Relaxed structures from a DFT study of the gas-phase ligand exchange AlCl3 + BH3 → AlHCl2 + BH2Cl

They can include metastable forms and fragments. Learned potentials proposed many of the starting structures.

A free molecule (1 B and 3 H atoms, singlet), relaxed in ωB97X-D3(BJ):
4
pbc="F F F"
B 0 0 0
H 0.852 -0.328 -0.774
H -1.118 -0.407 -0.133
H 0.266 0.735 0.907

An intermediate (1 Al, 1 B, 3 Cl and 3 H atoms, singlet), relaxed in ωB97X-D3(BJ):
8
pbc="F F F"
Al -0.111 1.071 -0.426
Cl 0.112 0.477 1.662
Cl -2.028 1.656 -0.95
Cl 1.575 1.944 -1.255
B 0.119 -1.139 0.457
H -0.877 -1.749 0.692
H 1.204 -1.625 0.537
H 0.006 -0.635 -0.716
